Relaxed structures from a DFT study of an ordered monolayer of the phosphonic acid C4H11O3P (R-PO(OH)2 → RPO3H* + ½ H2, R = butyl) on bare Au(111)

They can include metastable forms, forms that only their symmetry keeps from distorting, and reference structures, such as a clean host or a free molecule. Many lattices were held, and may come from another functional. Learned potentials proposed many of the starting structures, and made any amorphous part.

A slab (12 Au, 4 C, 10 H, 3 O and 1 P atoms), relaxed in rev-vdW-DF2 with the first 6 atoms held:
30
Lattice="0 5.0219 0 -4.3491 -2.5109 0 0 0 36" pbc="T T F"
Au -1.45 -0.837 1
Au -2.899 1.674 1
Au 0 1.674 1
Au -2.899 -1.674 3.367
Au -1.45 0.837 3.367
Au 0 3.348 3.367
Au -0.015 0.006 5.75
Au -2.903 -0.007 5.757
Au -1.441 2.528 5.765
Au -2.919 1.686 8.098
Au -0.002 1.699 8.108
Au -1.46 -0.831 8.154
O -4.283 -1.081 10.302
O -1.51 -0.644 10.48
H -2.143 2.694 10.831
O -2.393 1.723 10.909
P -1.109 0.739 10.991
H -3.975 -0.016 12.74
C -0.671 0.601 12.741
H -4.147 2.438 12.761
H -1.495 0.089 13.268
C -0.339 1.95 13.387
H -1.252 2.574 13.431
H -3.184 -1.327 14.736
C -4.103 -0.714 14.794
H -3.078 1.211 14.847
H -0.458 1.226 15.427
C -3.79 0.627 15.454
H -0.352 3.747 15.565
H -3.35 0.496 16.455

A slab (12 Au, 4 C, 10 H, 3 O and 1 P atoms), relaxed in rev-vdW-DF2 with the first 6 atoms held:
30
Lattice="0 5.0219 0 -4.3491 -2.5109 0 0 0 36" pbc="T T F"
Au -1.45 -0.837 1
Au -2.899 1.674 1
Au 0 1.674 1
Au -2.899 -1.674 3.367
Au -1.45 0.837 3.367
Au 0 3.348 3.367
Au -0.009 0.008 5.75
Au -2.903 -0.01 5.756
Au -1.435 2.523 5.765
Au -4.332 -0.82 8.133
Au -2.906 1.679 8.092
Au -1.443 4.184 8.129
O -4.299 -1.069 10.366
O -1.518 -0.648 10.412
H -2.186 2.673 10.782
O -2.437 1.704 10.858
P -1.149 0.725 10.977
C -0.835 0.497 12.745
H -4.228 2.455 12.794
H -2.151 -1.207 12.942
H -0.663 1.492 13.193
C -1.936 -0.269 13.484
H -2.876 0.314 13.464
C -1.552 -0.594 14.929
H -0.587 3.886 14.928
H -2.784 2.641 15.124
H -1.371 0.344 15.485
C -2.606 -1.429 15.652
H -3.57 -0.896 15.704
H -2.299 3.354 16.682

A slab (12 Au, 4 C, 10 H, 3 O and 1 P atoms), relaxed in rev-vdW-DF2 with the first 6 atoms held:
30
Lattice="0 5.0219 0 -4.3491 -2.5109 0 0 0 36" pbc="T T F"
Au -1.45 -0.837 1
Au -2.899 1.674 1
Au 0 1.674 1
Au -2.899 -1.674 3.367
Au -1.45 0.837 3.367
Au 0 3.348 3.367
Au -2.883 0.001 5.756
Au -1.461 2.524 5.764
Au -0.003 5.014 5.753
Au -4.34 -0.839 8.078
Au -2.895 1.696 8.111
Au -1.466 -0.815 8.167
O -2.991 1.452 10.382
O -1.233 4.272 10.481
O -0.2 1.942 10.63
H -1.16 1.648 10.669
P -4.343 1.015 10.951
H -3.136 2.962 12.724
C -4.168 1.058 12.752
H -3.322 0.379 12.961
H -0.719 3.11 13.2
H -0.46 0.552 13.274
C -3.894 2.445 13.341
H -2.505 1.733 14.832
C -3.421 2.354 14.794
H -2.37 -0.758 14.865
C -3.14 -1.308 15.43
H -4.047 -0.681 15.448
H -4.176 1.813 15.395
H -2.783 -1.412 16.467

A slab (28 Au, 8 C, 20 H, 6 O and 2 P atoms), relaxed in rev-vdW-DF2 with the first 14 atoms held:
64
Lattice="-2.8994 10.0437 0 -4.3491 -2.5109 0 0 0 36" pbc="T T F"
Au -4.349 -0.837 1
Au -1.45 -0.837 1
Au -2.899 1.674 1
Au -4.349 4.185 1
Au -1.45 4.185 1
Au -5.799 6.696 1
Au -2.899 6.696 1
Au -2.899 -1.674 3.367
Au -4.349 0.837 3.367
Au -1.45 0.837 3.367
Au -5.799 3.348 3.367
Au -2.899 3.348 3.367
Au -4.349 5.859 3.367
Au -2.899 8.37 3.367
Au -4.334 -2.492 5.729
Au -2.894 0.036 5.711
Au -1.456 2.555 5.719
Au -4.364 2.561 5.772
Au -5.782 5.058 5.818
Au -2.894 5.07 5.802
Au -4.335 7.548 5.779
Au -4.321 -0.761 8.091
Au -1.46 -0.72 8.115
Au -2.858 1.705 8.098
Au -1.386 4.265 8.13
Au -4.337 4.273 8.168
Au -5.817 6.823 8.177
Au -2.922 6.807 8.198
O -1.64 3.244 10.147
O -4.148 3.923 10.331
O -6.304 7.041 10.525
O -2.768 7.073 10.537
H -5.087 8.243 10.869
O -4.408 8.989 10.91
P -2.822 3.648 11.059
P -2.885 8.489 11.118
H -2.483 5.774 11.404
H -3.245 1.403 11.657
O -2.418 4.909 11.94
C -3.079 2.32 12.253
H -0.997 1.904 12.698
H -4.808 5.906 12.675
H -4.029 2.535 12.772
C -2.619 8.445 12.906
H -5.509 4.342 13.072
C -1.929 2.136 13.247
C -5.578 5.419 13.299
H -2.769 9.482 13.252
H -3.418 7.833 13.362
H -2.29 0.062 13.739
H -1.749 3.088 13.78
C -2.22 1.032 14.267
H -3.104 5.431 14.556
H -3.215 1.205 14.716
C -5.265 5.655 14.779
H -4.501 -1.66 14.957
H -5.269 6.742 14.984
H -3.934 3.955 15.082
C -3.921 5.052 15.192
C -1.167 0.967 15.373
H -6.074 5.226 15.4
H -1.168 1.894 15.969
H -1.345 0.124 16.06
H -3.681 5.281 16.241

A slab (28 Au, 8 C, 20 H, 6 O and 2 P atoms), relaxed in rev-vdW-DF2 with the first 14 atoms held:
64
Lattice="-2.8994 10.0437 0 -4.3491 -2.5109 0 0 0 36" pbc="T T F"
Au -4.349 -0.837 1
Au -1.45 -0.837 1
Au -2.899 1.674 1
Au -4.349 4.185 1
Au -1.45 4.185 1
Au -5.799 6.696 1
Au -2.899 6.696 1
Au -2.899 -1.674 3.367
Au -4.349 0.837 3.367
Au -1.45 0.837 3.367
Au -5.799 3.348 3.367
Au -2.899 3.348 3.367
Au -4.349 5.859 3.367
Au -2.899 8.37 3.367
Au -2.898 0.045 5.734
Au -0.009 0.026 5.738
Au -1.462 2.569 5.739
Au -4.348 2.552 5.769
Au -5.818 5.068 5.772
Au -2.899 5.085 5.768
Au -4.36 7.549 5.792
Au -4.356 -0.775 8.093
Au -1.477 -0.74 8.129
Au -2.915 1.724 8.113
Au -4.373 4.298 8.124
Au -1.454 4.274 8.11
Au -5.834 6.804 8.182
Au -2.928 6.783 8.192
O -2.422 1.733 10.318
O -1.543 4.201 10.382
O -2.651 6.926 10.441
O -6.253 6.917 10.56
H -4.684 2.961 10.819
H -5.037 8.08 10.835
O -4.346 8.817 10.831
O -3.978 3.671 10.91
P -2.466 3.119 10.963
P -2.83 8.31 11.06
H -4.212 0.482 12.126
H -0.515 1.374 12.338
C -1.962 2.948 12.689
C -4.882 -0.119 12.769
H -4.83 5.653 12.812
C -2.653 8.172 12.86
H -5.552 4.065 13.017
H -2.682 2.294 13.212
H -2.028 3.95 13.151
H -3.477 7.53 13.219
C -5.65 5.12 13.329
H -2.837 9.182 13.267
H -2.239 -0.029 13.603
H -5.726 8.367 13.851
C -2.892 -0.648 14.24
C -4.332 -0.14 14.196
H -4.383 0.881 14.623
H -0.628 1.742 14.837
C -5.477 5.236 14.845
H -3.298 5.181 14.843
H -4.06 3.595 15.094
H -5.561 6.299 15.14
H -2.483 -0.645 15.263
C -4.144 4.669 15.331
H -6.311 4.715 15.351
H -4.024 4.784 16.419

A slab (28 Au, 8 C, 20 H, 6 O and 2 P atoms), relaxed in rev-vdW-DF2 with the first 14 atoms held:
64
Lattice="-2.8994 10.0437 0 -4.3491 -2.5109 0 0 0 36" pbc="T T F"
Au -4.349 -0.837 1
Au -1.45 -0.837 1
Au -2.899 1.674 1
Au -4.349 4.185 1
Au -1.45 4.185 1
Au -5.799 6.696 1
Au -2.899 6.696 1
Au -2.899 -1.674 3.367
Au -4.349 0.837 3.367
Au -1.45 0.837 3.367
Au -5.799 3.348 3.367
Au -2.899 3.348 3.367
Au -4.349 5.859 3.367
Au -2.899 8.37 3.367
Au -4.328 -2.489 5.747
Au -2.897 0.039 5.744
Au -4.357 2.531 5.765
Au -1.47 2.532 5.76
Au -5.8 5.064 5.773
Au -2.892 5.052 5.761
Au -4.342 7.559 5.756
Au -4.326 -0.802 8.119
Au -1.43 -0.745 8.133
Au -2.89 1.698 8.143
Au -1.493 4.231 8.099
Au -4.368 4.272 8.126
Au -2.9 6.795 8.131
Au -5.79 6.799 8.194
O -3.145 1.697 10.344
O -1.391 3.94 10.282
O -2.927 6.654 10.443
O -5.498 7.091 10.601
O -4.691 3.686 10.847
H -5.677 3.92 10.77
P -4.506 2.078 10.915
H -2.853 9.198 10.983
P -4.096 7.371 11.142
O -3.823 8.955 11.08
H -4.508 0.517 12.677
C -4.489 1.622 12.665
H -2.358 1.848 12.9
H -4.206 5.798 12.892
C -4.054 6.893 12.886
H -6.236 4.405 13.035
H -5.439 1.968 13.11
C -3.276 2.152 13.432
H -3.288 3.259 13.422
H -4.93 7.35 13.378
C -2.76 7.271 13.613
H -2.674 8.372 13.66
H -3.183 0.539 14.863
C -3.237 1.644 14.874
H -2.763 5.586 14.961
C -2.7 6.688 15.026
H -1.102 1.951 15.191
H -4.879 4.273 15.228
H -4.184 1.897 15.383
H -3.591 7.012 15.594
C -2.061 2.206 15.669
H -2.115 3.306 15.733
C -5.783 4.576 15.78
H -5.733 5.668 15.921
H -2.041 1.813 16.697
H -5.743 4.107 16.776

A slab (28 Au, 8 C, 20 H, 6 O and 2 P atoms), relaxed in rev-vdW-DF2 with the first 14 atoms held:
64
Lattice="-7.2484 2.5109 0 -5.7987 -5.0219 0 0 0 36" pbc="T T F"
Au -8.698 -3.348 1
Au -5.799 -3.348 1
Au -10.148 -0.837 1
Au -7.248 -0.837 1
Au -4.349 -0.837 1
Au -1.45 -0.837 1
Au -5.799 1.674 1
Au -7.248 -4.185 3.367
Au -11.598 -1.674 3.367
Au -8.698 -1.674 3.367
Au -5.799 -1.674 3.367
Au -2.899 -1.674 3.367
Au -7.248 0.837 3.367
Au -4.349 0.837 3.367
Au -10.163 -2.533 5.741
Au -7.238 -2.527 5.738
Au -8.674 -0.034 5.732
Au -2.893 -0.029 5.732
Au -4.358 -2.516 5.767
Au -5.785 -0.013 5.79
Au -7.227 2.482 5.751
Au -8.702 -3.369 8.1
Au -5.823 -3.351 8.089
Au -10.119 -0.861 8.129
Au -1.441 -0.862 8.107
Au -7.277 -0.829 8.126
Au -4.278 -0.886 8.153
Au -5.759 1.703 8.17
O -5.918 -3.711 10.244
O -6.958 -0.746 10.372
O -5.701 1.488 10.392
O -4.374 -0.713 10.468
H -2.934 -0.343 10.914
P -5.693 0.027 10.867
H -7.656 -1.928 10.991
O -1.94 -0.291 11.212
P -6.951 -3.957 11.318
O -8.052 -2.82 11.353
H -4.515 -2.63 12.135
H -11.303 -1.805 12.103
C -4.569 -3.562 12.723
C -5.821 -0.008 12.679
C -6.037 -3.99 12.894
H -6.696 0.614 12.934
H -6.082 -1.044 12.959
H -4.268 1.453 13.085
H -3.729 -0.225 13.179
H -9.505 0.397 13.206
H -9.085 -1.321 13.306
H -0.312 0.013 13.31
C -4.568 0.448 13.429
H -6.578 -3.327 13.594
C -9.609 -0.505 13.832
C -11.083 -0.856 14.05
H -4.33 -2.568 14.633
H -11.163 -1.771 14.665
H -9.088 -0.323 14.788
C -4.766 0.451 14.945
H -5.597 1.132 15.208
H -5.085 -0.555 15.275
H -8.97 -3.152 15.388
H -2.671 0.164 15.468
C -3.496 0.861 15.69
H -3.646 0.868 16.78

A slab (16 Au, 4 C, 10 H, 3 O and 1 P atoms), relaxed in rev-vdW-DF2 with the first 8 atoms held:
34
Lattice="-2.8994 5.0219 0 -4.3491 -2.5109 0 0 0 36" pbc="T T F"
Au -4.349 -0.837 1
Au -1.45 -0.837 1
Au -5.799 1.674 1
Au -2.899 1.674 1
Au -2.899 -1.674 3.367
Au -4.349 0.837 3.367
Au -1.45 0.837 3.367
Au -2.899 3.348 3.367
Au -2.892 0.007 5.741
Au -7.239 2.506 5.728
Au -4.349 2.486 5.777
Au -1.459 2.511 5.762
Au -4.311 -0.844 8.102
Au -5.761 1.703 8.129
Au -4.314 4.188 8.103
Au -2.854 1.639 8.154
O -6.275 1.659 10.31
O -2.676 1.66 10.477
H -3.973 0.55 10.957
P -1.841 2.826 11.041
O -4.661 -0.17 11.098
H -4.501 2.995 12.078
H -0.991 -0.386 12.273
C -2.425 3.106 12.729
C -3.871 3.629 12.73
H -6.087 1.307 13.219
H -2.342 2.147 13.271
H -3.653 -1.431 13.443
H -3.074 0.203 13.772
C -3.024 -0.84 14.127
C -4.481 3.672 14.134
H -4.446 2.657 14.574
H -3.859 4.309 14.79
H -3.472 -0.876 15.133

A slab (16 Au, 4 C, 10 H, 3 O and 1 P atoms), relaxed in rev-vdW-DF2 with the first 8 atoms held:
34
Lattice="-2.8994 5.0219 0 -4.3491 -2.5109 0 0 0 36" pbc="T T F"
Au -4.349 -0.837 1
Au -1.45 -0.837 1
Au -5.799 1.674 1
Au -2.899 1.674 1
Au -2.899 -1.674 3.367
Au -4.349 0.837 3.367
Au -1.45 0.837 3.367
Au -2.899 3.348 3.367
Au -4.355 -2.496 5.747
Au -1.465 2.531 5.735
Au -2.877 0.004 5.753
Au -4.355 2.516 5.766
Au -4.357 -0.746 8.095
Au -2.866 1.717 8.135
Au -5.746 1.753 8.109
Au -1.496 -0.77 8.152
O -2.836 4.38 9.98
O -2.906 1.912 10.751
H -3.86 1.607 10.992
P -2.391 3.4 11.112
O -5.243 0.858 11.301
H -4.358 -1.513 12.182
H -4.384 3.911 12.29
C -3.316 3.923 12.576
C -4.349 -2.208 13.041
H -6.211 2.776 13.42
H -3.175 3.172 13.374
H -1.951 0.915 13.724
H -4.783 0.434 13.796
C -0.924 0.853 14.13
C -4.827 -0.284 14.631
H -0.968 0.14 14.975
H -3.823 -0.338 15.084
H -5.515 0.112 15.394

A slab (16 Au, 4 C, 10 H, 3 O and 1 P atoms), relaxed in rev-vdW-DF2 with the first 8 atoms held:
34
Lattice="-2.8994 5.0219 0 -4.3491 -2.5109 0 0 0 36" pbc="T T F"
Au -4.349 -0.837 1
Au -1.45 -0.837 1
Au -5.799 1.674 1
Au -2.899 1.674 1
Au -2.899 -1.674 3.367
Au -4.349 0.837 3.367
Au -1.45 0.837 3.367
Au -2.899 3.348 3.367
Au -2.896 0.009 5.736
Au -7.244 2.509 5.74
Au -4.356 2.492 5.78
Au -1.458 2.521 5.761
Au -4.326 -0.838 8.092
Au -1.436 -0.825 8.106
Au -2.887 1.667 8.123
Au -5.793 1.717 8.167
O -6.197 1.561 10.424
O -2.566 1.555 10.433
O -4.489 -0.324 10.745
H -3.801 0.416 10.742
P -1.662 2.666 10.995
H -0.996 -0.539 12.046
H -3.154 -1.62 12.637
H -3.947 1.997 12.585
C -1.907 2.672 12.791
C -4.044 4.091 13.07
H -5.7 1.01 13.217
H -1.427 1.749 13.152
C -3.385 2.72 13.199
C -2.635 -1.005 13.389
H -3.106 -0.012 13.38
H -0.636 -0.227 13.755
H -3.473 2.376 14.247
H -2.806 -1.446 14.387
